Relaxed structures: Cmcm Nb2B3(010) on Fm-3m BaF2(110)

8 cells of Nb2B3(010) on 3 of BaF2(110), with [001] along [001]; the film is strained by −1.1% and −1.5% in the plane and +0.8% along its normal. The learned potential PET-MAD placed the film on the substrate, for up to three pairs of terminations. DFT then relaxed up to 6 Å on each side of the interface, with the rest of the substrate held and the rest of the film rigid, and the same atoms of each slab alone.

The interface (96 B, 27 Ba, 54 F and 64 Nb atoms), relaxed in r2SCAN+rVV10:
241
Lattice="0 6.1552 0 -13.0572 0 0 0 0 51.2" pbc="T T F"
F -10.881 1.424 6.749
F -6.528 1.424 6.749
F -2.176 1.424 6.749
F -10.88 4.73 6.738
F -6.527 4.73 6.738
F -2.175 4.73 6.738
Ba -8.706 0 6.826
Ba -4.354 0 6.826
Ba -0.001 0 6.826
Ba -10.884 3.079 8.803
Ba -6.531 3.079 8.803
Ba -2.179 3.079 8.803
F -8.705 1.529 8.883
F -4.352 1.529 8.883
F 0 1.529 8.883
F -8.706 4.629 8.882
F -4.354 4.629 8.882
F -0.001 4.629 8.882
F -10.882 1.545 11.045
F -6.53 1.545 11.045
F -2.177 1.545 11.045
F -10.88 4.61 11.045
F -6.528 4.61 11.045
F -2.175 4.61 11.045
Ba -8.707 0.001 11.077
Ba -4.354 0.001 11.077
Ba -0.002 0.001 11.077
F -8.705 1.539 13.243
F -4.352 1.539 13.243
F 0 1.539 13.243
Ba -10.881 3.078 13.243
Ba -6.529 3.078 13.243
Ba -2.176 3.078 13.243
F -8.705 4.616 13.243
F -4.352 4.616 13.243
F 0 4.616 13.243
Ba -8.705 0 15.419
Ba -4.352 0 15.419
Ba 0 0 15.419
F -10.881 1.539 15.419
F -6.529 1.539 15.419
F -2.176 1.539 15.419
F -10.881 4.616 15.419
F -6.529 4.616 15.419
F -2.176 4.616 15.419
F -8.705 1.539 17.596
F -4.352 1.539 17.596
F 0 1.539 17.596
Ba -10.881 3.078 17.596
Ba -6.529 3.078 17.596
Ba -2.176 3.078 17.596
F -8.705 4.616 17.596
F -4.352 4.616 17.596
F 0 4.616 17.596
Ba -8.708 0.002 19.724
F -10.87 1.548 19.804
F -6.548 1.545 19.806
F -2.182 1.582 19.806
F -10.873 4.607 19.804
F -6.535 4.604 19.822
F -2.184 4.558 19.824
Ba -4.313 6.148 19.794
Ba -0.042 6.154 19.768
F -8.727 1.54 21.918
F -12.95 1.64 21.866
F -4.492 1.628 21.89
F -4.432 4.521 21.931
F -12.978 4.556 21.858
F -8.723 4.59 21.886
Ba -10.859 3.082 22.01
Ba -6.589 3.069 22.015
Ba -2.162 3.025 22.072
F -2.215 0.239 22.764
Ba -12.948 0.012 23.854
Ba -4.55 0.009 23.879
Ba -8.766 6.107 23.968
F -10.77 1.491 24.412
F -6.758 1.462 24.414
F -10.754 4.518 24.435
F -6.769 4.532 24.417
F -0.659 3.845 24.643
Nb -10.445 4.441 26.646
Nb -7.073 4.436 26.645
Nb -10.458 1.404 26.674
Nb -7.082 1.413 26.669
Nb -0.665 4.404 26.708
Nb -3.804 1.401 26.796
Nb -0.669 1.388 26.804
Nb -3.832 4.416 26.782
B -8.763 5.997 27.305
B -8.767 2.925 27.394
B -12.068 5.982 27.389
B -5.479 5.993 27.388
B -12.058 2.917 27.451
B -5.484 2.918 27.469
B -2.233 2.919 27.537
B -2.23 5.972 27.497
B -8.77 1.373 28.278
B -12.035 4.459 28.334
B -8.764 4.466 28.273
B -12.032 1.367 28.354
B -5.506 1.37 28.352
B -2.232 1.364 28.432
B -5.51 4.463 28.35
B -2.233 4.457 28.419
Nb -10.392 2.917 29.284
Nb -7.149 2.915 29.289
Nb -3.881 2.917 29.337
Nb -0.594 2.92 29.333
Nb -10.39 5.992 29.261
Nb -7.149 5.995 29.263
Nb -3.882 5.99 29.328
Nb -0.589 5.987 29.328
B -12.018 1.375 30.208
B -8.769 1.375 30.188
B -5.517 1.375 30.211
B -2.237 1.375 30.237
B -12.018 4.454 30.208
B -8.769 4.457 30.188
B -5.516 4.456 30.21
B -2.24 4.453 30.238
B -12.019 2.915 31.102
B -8.768 2.916 31.088
B -5.515 2.915 31.103
B -2.239 2.915 31.12
B -12.015 5.992 31.1
B -8.767 5.993 31.084
B -5.519 5.993 31.101
B -2.239 5.991 31.118
Nb -10.399 1.376 32.008
Nb -7.135 1.376 32.008
Nb -3.871 1.376 32.008
Nb -0.607 1.376 32.008
Nb -10.399 4.454 32.008
Nb -7.135 4.454 32.008
Nb -3.871 4.454 32.008
Nb -0.607 4.454 32.008
B -12.032 2.914 32.927
B -8.768 2.914 32.927
B -5.504 2.914 32.927
B -2.24 2.914 32.927
B -12.032 5.992 32.927
B -8.768 5.992 32.927
B -5.504 5.992 32.927
B -2.24 5.992 32.927
B -12.034 1.375 33.891
B -8.77 1.375 33.891
B -5.505 1.375 33.891
B -2.241 1.375 33.891
B -12.034 4.453 33.891
B -8.77 4.453 33.891
B -5.505 4.453 33.891
B -2.241 4.453 33.891
Nb -10.402 2.914 34.629
Nb -7.138 2.914 34.629
Nb -3.873 2.914 34.629
Nb -0.609 2.914 34.629
Nb -10.402 5.992 34.629
Nb -7.138 5.992 34.629
Nb -3.873 5.992 34.629
Nb -0.609 5.992 34.629
Nb -12.034 1.375 36.493
Nb -8.77 1.375 36.493
Nb -5.506 1.375 36.493
Nb -2.242 1.375 36.493
Nb -12.034 4.453 36.493
Nb -8.77 4.453 36.493
Nb -5.506 4.453 36.493
Nb -2.242 4.453 36.493
B -10.402 2.913 37.232
B -7.138 2.913 37.232
B -3.874 2.913 37.232
B -0.609 2.913 37.232
B -10.402 5.991 37.232
B -7.138 5.991 37.232
B -3.874 5.991 37.232
B -0.609 5.991 37.232
B -10.401 1.376 38.195
B -7.136 1.376 38.195
B -3.872 1.376 38.195
B -0.608 1.376 38.195
B -10.401 4.453 38.195
B -7.136 4.453 38.195
B -3.872 4.453 38.195
B -0.608 4.453 38.195
Nb -12.032 2.915 39.113
Nb -8.768 2.915 39.113
Nb -5.503 2.915 39.113
Nb -2.239 2.915 39.113
Nb -12.032 5.992 39.113
Nb -8.768 5.992 39.113
Nb -5.503 5.992 39.113
Nb -2.239 5.992 39.113
B -10.4 1.374 39.993
B -7.136 1.374 39.993
B -3.872 1.374 39.993
B -0.607 1.374 39.993
B -10.4 4.451 39.993
B -7.136 4.451 39.993
B -3.872 4.451 39.993
B -0.607 4.451 39.993
B -10.4 2.913 40.895
B -7.136 2.913 40.895
B -3.872 2.913 40.895
B -0.607 2.913 40.895
B -10.4 5.991 40.895
B -7.136 5.991 40.895
B -3.872 5.991 40.895
B -0.607 5.991 40.895
Nb -12.032 1.374 41.782
Nb -8.767 1.374 41.782
Nb -5.503 1.374 41.782
Nb -2.239 1.374 41.782
Nb -12.032 4.452 41.782
Nb -8.767 4.452 41.782
Nb -5.503 4.452 41.782
Nb -2.239 4.452 41.782
B -10.399 2.913 42.705
B -7.135 2.913 42.705
B -3.871 2.913 42.705
B -0.607 2.913 42.705
B -10.399 5.99 42.705
B -7.135 5.99 42.705
B -3.871 5.99 42.705
B -0.607 5.99 42.705
B -10.402 1.372 43.646
B -7.137 1.372 43.646
B -3.873 1.372 43.646
B -0.609 1.372 43.646
B -10.402 4.45 43.646
B -7.137 4.45 43.646
B -3.873 4.45 43.646
B -0.609 4.45 43.646
Nb -12.032 2.912 44.362
Nb -8.768 2.912 44.362
Nb -5.504 2.912 44.362
Nb -2.239 2.912 44.362
Nb -12.032 5.99 44.362
Nb -8.768 5.99 44.362
Nb -5.504 5.99 44.362
Nb -2.239 5.99 44.362

The strained slab of Cmcm Nb2B3(010) alone (96 B and 64 Nb atoms), relaxed in r2SCAN+rVV10:
160
Lattice="0 6.1552 0 -13.0572 0 0 0 0 30.72" pbc="T T F"
Nb -10.407 1.369 6.528
Nb -7.142 1.369 6.528
Nb -3.878 1.369 6.528
Nb -0.614 1.369 6.528
Nb -10.407 4.446 6.528
Nb -7.142 4.446 6.528
Nb -3.878 4.446 6.528
Nb -0.614 4.446 6.528
B -12.039 2.907 7.23
B -8.775 2.907 7.23
B -5.51 2.907 7.23
B -2.246 2.907 7.23
B -12.039 5.985 7.23
B -8.775 5.985 7.23
B -5.51 5.985 7.23
B -2.246 5.985 7.23
B -12.039 1.368 8.145
B -8.775 1.368 8.145
B -5.51 1.368 8.145
B -2.246 1.368 8.145
B -12.039 4.446 8.145
B -8.775 4.446 8.145
B -5.51 4.446 8.145
B -2.246 4.446 8.145
Nb -10.407 2.907 9.102
Nb -7.142 2.907 9.102
Nb -3.878 2.907 9.102
Nb -0.614 2.907 9.102
Nb -10.407 5.985 9.102
Nb -7.142 5.985 9.102
Nb -3.878 5.985 9.102
Nb -0.614 5.985 9.102
B -12.039 1.368 10.008
B -8.774 1.368 10.008
B -5.51 1.368 10.008
B -2.246 1.368 10.008
B -12.039 4.446 10.008
B -8.774 4.446 10.008
B -5.51 4.446 10.008
B -2.246 4.446 10.008
B -12.039 2.907 10.9
B -8.774 2.907 10.9
B -5.51 2.907 10.9
B -2.246 2.907 10.9
B -12.039 5.985 10.9
B -8.774 5.985 10.9
B -5.51 5.985 10.9
B -2.246 5.985 10.9
Nb -10.406 1.369 11.808
Nb -7.142 1.369 11.808
Nb -3.878 1.369 11.808
Nb -0.614 1.369 11.808
Nb -10.406 4.446 11.808
Nb -7.142 4.446 11.808
Nb -3.878 4.446 11.808
Nb -0.614 4.446 11.808
B -12.04 2.907 12.726
B -8.775 2.907 12.726
B -5.511 2.907 12.726
B -2.247 2.907 12.726
B -12.04 5.984 12.726
B -8.775 5.984 12.726
B -5.511 5.984 12.726
B -2.247 5.984 12.726
B -12.041 1.368 13.69
B -8.777 1.368 13.69
B -5.512 1.368 13.69
B -2.248 1.368 13.69
B -12.041 4.446 13.69
B -8.777 4.446 13.69
B -5.512 4.446 13.69
B -2.248 4.446 13.69
Nb -10.409 2.907 14.429
Nb -7.144 2.907 14.429
Nb -3.88 2.907 14.429
Nb -0.616 2.907 14.429
Nb -10.409 5.984 14.429
Nb -7.144 5.984 14.429
Nb -3.88 5.984 14.429
Nb -0.616 5.984 14.429
Nb -12.041 1.368 16.293
Nb -8.777 1.368 16.293
Nb -5.513 1.368 16.293
Nb -2.249 1.368 16.293
Nb -12.041 4.445 16.293
Nb -8.777 4.445 16.293
Nb -5.513 4.445 16.293
Nb -2.249 4.445 16.293
B -10.409 2.906 17.031
B -7.145 2.906 17.031
B -3.881 2.906 17.031
B -0.616 2.906 17.031
B -10.409 5.984 17.031
B -7.145 5.984 17.031
B -3.881 5.984 17.031
B -0.616 5.984 17.031
B -10.408 1.368 17.994
B -7.144 1.368 17.994
B -3.879 1.368 17.994
B -0.615 1.368 17.994
B -10.408 4.446 17.994
B -7.144 4.446 17.994
B -3.879 4.446 17.994
B -0.615 4.446 17.994
Nb -12.039 2.907 18.913
Nb -8.774 2.907 18.913
Nb -5.51 2.907 18.913
Nb -2.246 2.907 18.913
Nb -12.039 5.985 18.913
Nb -8.774 5.985 18.913
Nb -5.51 5.985 18.913
Nb -2.246 5.985 18.913
B -10.407 1.366 19.792
B -7.143 1.366 19.792
B -3.879 1.366 19.792
B -0.614 1.366 19.792
B -10.407 4.444 19.792
B -7.143 4.444 19.792
B -3.879 4.444 19.792
B -0.614 4.444 19.792
B -10.407 2.906 20.695
B -7.143 2.906 20.695
B -3.879 2.906 20.695
B -0.614 2.906 20.695
B -10.407 5.983 20.695
B -7.143 5.983 20.695
B -3.879 5.983 20.695
B -0.614 5.983 20.695
Nb -12.039 1.367 21.581
Nb -8.774 1.367 21.581
Nb -5.51 1.367 21.581
Nb -2.246 1.367 21.581
Nb -12.039 4.445 21.581
Nb -8.774 4.445 21.581
Nb -5.51 4.445 21.581
Nb -2.246 4.445 21.581
B -10.406 2.906 22.505
B -7.142 2.906 22.505
B -3.878 2.906 22.505
B -0.614 2.906 22.505
B -10.406 5.983 22.505
B -7.142 5.983 22.505
B -3.878 5.983 22.505
B -0.614 5.983 22.505
B -10.408 1.365 23.445
B -7.144 1.365 23.445
B -3.88 1.365 23.445
B -0.616 1.365 23.445
B -10.408 4.442 23.445
B -7.144 4.442 23.445
B -3.88 4.442 23.445
B -0.616 4.442 23.445
Nb -12.039 2.905 24.161
Nb -8.775 2.905 24.161
Nb -5.511 2.905 24.161
Nb -2.247 2.905 24.161
Nb -12.039 5.982 24.161
Nb -8.775 5.982 24.161
Nb -5.511 5.982 24.161
Nb -2.247 5.982 24.161
